Relaxed structures: Fm-3m NaCl(100) on Pm-3m CsAu(100)

5 cells of NaCl(100) on 4 of CsAu(100), with [031] along [001]; the film is strained by −4.1% and −4.1% in the plane and +1.8% along its normal. The learned potential PET-MAD placed the film on the substrate, for up to three pairs of terminations. DFT then relaxed up to 6 Å on each side of the interface, with the rest of the substrate held and the rest of the film rigid, and the same atoms of each slab alone.

The interface (24 Au, 35 Cl, 24 Cs and 35 Na atoms), relaxed in r2SCAN+rVV10:
118
Lattice="0 8.4195 0 -8.4195 0 0 0 0 60.48" pbc="T T F"
Cs -4.191 4.191 7.886
Cs -8.401 8.401 7.886
Au -6.322 2.116 9.755
Au -2.093 2.095 9.756
Au -6.303 6.305 9.756
Au -2.112 6.326 9.755
Cs -4.208 0.001 11.688
Cs -8.418 4.21 11.688
Cs -4.203 4.207 11.876
Cs -8.413 8.416 11.876
Au -6.315 2.105 13.845
Au -2.105 2.105 13.845
Au -6.315 6.315 13.845
Au -2.105 6.315 13.845
Cs -4.21 0 15.949
Cs 0 0 15.949
Cs -4.21 4.21 15.949
Cs 0 4.21 15.949
Au -6.315 2.105 18.054
Au -2.105 2.105 18.054
Au -6.315 6.315 18.054
Au -2.105 6.315 18.054
Cs -4.21 0 20.159
Cs 0 0 20.159
Cs -4.21 4.21 20.159
Cs 0 4.21 20.159
Au -6.315 2.105 22.264
Au -2.105 2.105 22.264
Au -6.315 6.315 22.264
Au -2.105 6.315 22.264
Cs -4.21 0 24.369
Cs 0 0 24.369
Cs -4.21 4.21 24.369
Cs 0 4.21 24.369
Au -6.315 2.105 26.474
Au -2.105 2.105 26.474
Au -6.315 6.315 26.474
Au -2.105 6.315 26.474
Cs -0.034 4.216 28.438
Cs -4.179 8.409 28.441
Cs -4.135 4.229 28.697
Cs -0.081 8.405 28.686
Au -6.312 2.095 30.402
Au -6.337 6.324 30.515
Au -2.111 2.096 30.798
Au -2.1 6.318 30.887
Cs -4.409 0.04 32.342
Cs -8.226 4.144 32.325
Na -0.35 7.251 35.336
Na -3.697 5.498 35.415
Cl -6.233 6.38 35.412
Cl -7.914 1.361 35.47
Na -2.031 2.163 35.48
Cl -4.56 2.975 35.497
Cl -1.157 4.696 35.548
Cl -2.897 8.054 35.543
Na -7.04 3.86 35.743
Na -5.432 0.48 35.756
Na -7.941 1.316 38.342
Cl -3.726 5.537 38.343
Na -6.241 6.375 38.33
Cl -0.332 7.215 38.328
Cl -5.4 0.485 38.436
Cl -2.028 2.167 38.361
Na -4.537 3.013 38.353
Cl -7.077 3.843 38.431
Na -1.199 4.702 38.354
Na -2.855 8.051 38.351
Na -5.396 0.482 41.204
Cl -7.922 1.324 41.204
Na -2.028 2.166 41.204
Cl -4.554 3.007 41.204
Na -7.08 3.849 41.204
Cl -1.186 4.691 41.204
Na -3.712 5.533 41.204
Cl -6.238 6.375 41.204
Na -0.344 7.217 41.204
Cl -2.87 8.059 41.204
Cl -5.396 0.482 44.028
Na -7.922 1.324 44.028
Cl -2.028 2.166 44.028
Na -4.554 3.007 44.028
Cl -7.08 3.849 44.028
Na -1.186 4.691 44.028
Cl -3.712 5.533 44.028
Na -6.238 6.375 44.028
Cl -0.344 7.217 44.028
Na -2.87 8.059 44.028
Na -5.396 0.482 46.852
Cl -7.922 1.324 46.852
Na -2.028 2.166 46.852
Cl -4.554 3.007 46.852
Na -7.08 3.849 46.852
Cl -1.186 4.691 46.852
Na -3.712 5.533 46.852
Cl -6.238 6.375 46.852
Na -0.344 7.217 46.852
Cl -2.87 8.059 46.852
Cl -5.39 0.483 49.662
Na -7.915 1.326 49.698
Cl -2.022 2.167 49.662
Na -4.547 3.01 49.698
Cl -7.074 3.851 49.662
Na -1.179 4.694 49.698
Cl -3.706 5.535 49.662
Na -6.231 6.378 49.698
Cl -0.338 7.219 49.662
Na -2.863 8.062 49.698
Na -5.389 0.483 52.43
Na -2.022 2.167 52.43
Na -7.073 3.851 52.43
Na -3.705 5.535 52.43
Na -0.338 7.219 52.43
Cl -7.915 1.325 52.557
Cl -4.548 3.009 52.557
Cl -1.18 4.692 52.557
Cl -6.231 6.376 52.557
Cl -2.864 8.06 52.557

The strained slab of Fm-3m NaCl(100) alone (35 Cl and 35 Na atoms), relaxed in r2SCAN+rVV10:
70
Lattice="0 8.4195 0 -8.4195 0 0 0 0 30.24" pbc="T T F"
Cl -7.91 1.322 6.597
Cl -4.542 3.005 6.595
Cl -1.174 4.69 6.596
Cl -6.225 6.373 6.597
Cl -2.856 8.057 6.593
Na -5.385 0.48 6.717
Na -2.017 2.164 6.721
Na -7.069 3.849 6.729
Na -3.702 5.531 6.721
Na -0.332 7.215 6.722
Na -7.913 1.321 9.444
Na -4.547 3.005 9.436
Na -1.178 4.689 9.444
Na -2.864 8.055 9.439
Cl -5.389 0.478 9.483
Cl -2.021 2.163 9.487
Cl -7.072 3.846 9.488
Cl -3.705 5.53 9.484
Na -6.231 6.371 9.454
Cl -0.336 7.214 9.486
Na -5.393 0.478 12.294
Cl -7.919 1.32 12.294
Na -2.025 2.162 12.294
Cl -4.551 3.004 12.294
Na -7.077 3.846 12.294
Cl -1.183 4.688 12.294
Na -3.709 5.53 12.294
Cl -6.235 6.372 12.294
Na -0.341 7.214 12.294
Cl -2.867 8.056 12.294
Cl -5.393 0.478 15.118
Na -7.919 1.32 15.118
Cl -2.025 2.162 15.118
Na -4.551 3.004 15.118
Cl -7.077 3.846 15.118
Na -1.183 4.688 15.118
Cl -3.709 5.53 15.118
Na -6.235 6.372 15.118
Cl -0.341 7.214 15.118
Na -2.867 8.056 15.118
Na -5.393 0.478 17.942
Cl -7.919 1.32 17.942
Na -2.025 2.162 17.942
Cl -4.551 3.004 17.942
Na -7.077 3.846 17.942
Cl -1.183 4.688 17.942
Na -3.709 5.53 17.942
Cl -6.235 6.372 17.942
Na -0.341 7.214 17.942
Cl -2.867 8.056 17.942
Cl -5.387 0.48 20.752
Na -7.911 1.323 20.788
Cl -2.019 2.164 20.752
Na -4.544 3.006 20.788
Cl -7.071 3.848 20.752
Na -1.176 4.69 20.788
Cl -3.703 5.531 20.752
Na -6.228 6.374 20.788
Cl -0.335 7.215 20.752
Na -2.86 8.058 20.788
Na -5.386 0.479 23.52
Na -2.018 2.163 23.52
Na -7.07 3.847 23.52
Na -3.702 5.531 23.52
Na -0.335 7.215 23.52
Cl -7.912 1.321 23.647
Cl -4.545 3.005 23.647
Cl -1.177 4.689 23.647
Cl -6.228 6.373 23.647
Cl -2.861 8.057 23.647

The interface (24 Au, 35 Cl, 24 Cs and 35 Na atoms), relaxed in r2SCAN+rVV10:
118
Lattice="0 8.4195 0 -8.4195 0 0 0 0 57.6" pbc="T T F"
Au -6.326 2.104 6.843
Au -2.116 6.314 6.843
Cs -4.205 0.004 8.549
Cs -8.414 4.213 8.549
Cs -4.211 4.207 8.553
Cs -0.001 8.416 8.553
Au -2.111 2.107 10.623
Au -6.321 6.317 10.623
Au -6.321 2.103 10.724
Au -2.111 6.313 10.724
Cs -4.21 0 12.747
Cs 0 0 12.747
Cs -4.21 4.21 12.747
Cs 0 4.21 12.747
Au -6.315 2.105 14.852
Au -2.105 2.105 14.852
Au -6.315 6.315 14.852
Au -2.105 6.315 14.852
Cs -4.21 0 16.956
Cs 0 0 16.956
Cs -4.21 4.21 16.956
Cs 0 4.21 16.956
Au -6.315 2.105 19.061
Au -2.105 2.105 19.061
Au -6.315 6.315 19.061
Au -2.105 6.315 19.061
Cs -4.21 0 21.166
Cs 0 0 21.166
Cs -4.21 4.21 21.166
Cs 0 4.21 21.166
Au -6.315 2.105 23.271
Au -2.105 2.105 23.271
Au -6.315 6.315 23.271
Au -2.105 6.315 23.271
Cs -4.21 0 25.376
Cs 0 0 25.376
Cs -4.21 4.21 25.376
Cs 0 4.21 25.376
Au -6.248 2.054 27.435
Au -2.134 2.063 27.466
Au -6.188 6.355 27.485
Au -2.202 6.356 27.533
Cs -8.354 4.224 29.318
Cs -8.355 8.417 29.481
Cs -4.217 4.103 29.589
Cs -4.204 0.073 29.771
Au -1.87 2.184 31.062
Au -6.329 6.25 31.053
Cl -5.803 2.104 32.617
Na -8.379 2.886 33.579
Na -5.044 4.641 33.65
Cl -4.045 7.205 33.648
Na -6.6 7.942 33.624
Na -3.255 1.334 33.664
Cl -0.687 0.356 33.787
Cl -2.512 3.866 33.882
Cl -7.548 5.372 33.965
Na -1.574 6.313 33.985
Cl -3.295 1.249 36.534
Na -4.113 7.128 36.542
Cl -6.612 8.007 36.536
Na -0.741 0.409 36.586
Cl -8.298 2.907 36.579
Na -2.411 3.769 36.625
Cl -4.958 4.594 36.572
Na -5.795 2.093 36.741
Na -7.477 5.458 36.664
Cl -1.592 6.311 36.708
Cl -0.74 0.403 39.445
Na -3.265 1.245 39.445
Cl -5.791 2.087 39.445
Na -8.317 2.929 39.445
Cl -2.423 3.771 39.445
Na -4.949 4.613 39.445
Cl -7.475 5.455 39.445
Na -1.581 6.297 39.445
Cl -4.107 7.138 39.445
Na -6.633 7.981 39.445
Na -0.74 0.403 42.269
Cl -3.265 1.245 42.269
Na -5.791 2.087 42.269
Cl -8.317 2.929 42.269
Na -2.423 3.771 42.269
Cl -4.949 4.613 42.269
Na -7.475 5.455 42.269
Cl -1.581 6.297 42.269
Na -4.107 7.138 42.269
Cl -6.633 7.981 42.269
Cl -0.74 0.403 45.093
Na -3.265 1.245 45.093
Cl -5.791 2.087 45.093
Na -8.317 2.929 45.093
Cl -2.423 3.771 45.093
Na -4.949 4.613 45.093
Cl -7.475 5.455 45.093
Na -1.581 6.297 45.093
Cl -4.107 7.138 45.093
Na -6.633 7.981 45.093
Na -0.732 0.405 47.939
Cl -3.259 1.246 47.903
Na -5.784 2.089 47.939
Cl -8.311 2.93 47.903
Na -2.416 3.773 47.939
Cl -4.943 4.614 47.903
Na -7.468 5.457 47.939
Cl -1.575 6.298 47.903
Na -4.1 7.141 47.939
Cl -6.627 7.982 47.903
Na -3.259 1.246 50.672
Na -8.31 2.93 50.672
Na -4.943 4.614 50.672
Na -1.575 6.298 50.672
Na -6.627 7.982 50.672
Cl -0.733 0.404 50.798
Cl -5.785 2.088 50.798
Cl -2.417 3.772 50.798
Cl -7.469 5.456 50.798
Cl -4.101 7.139 50.798
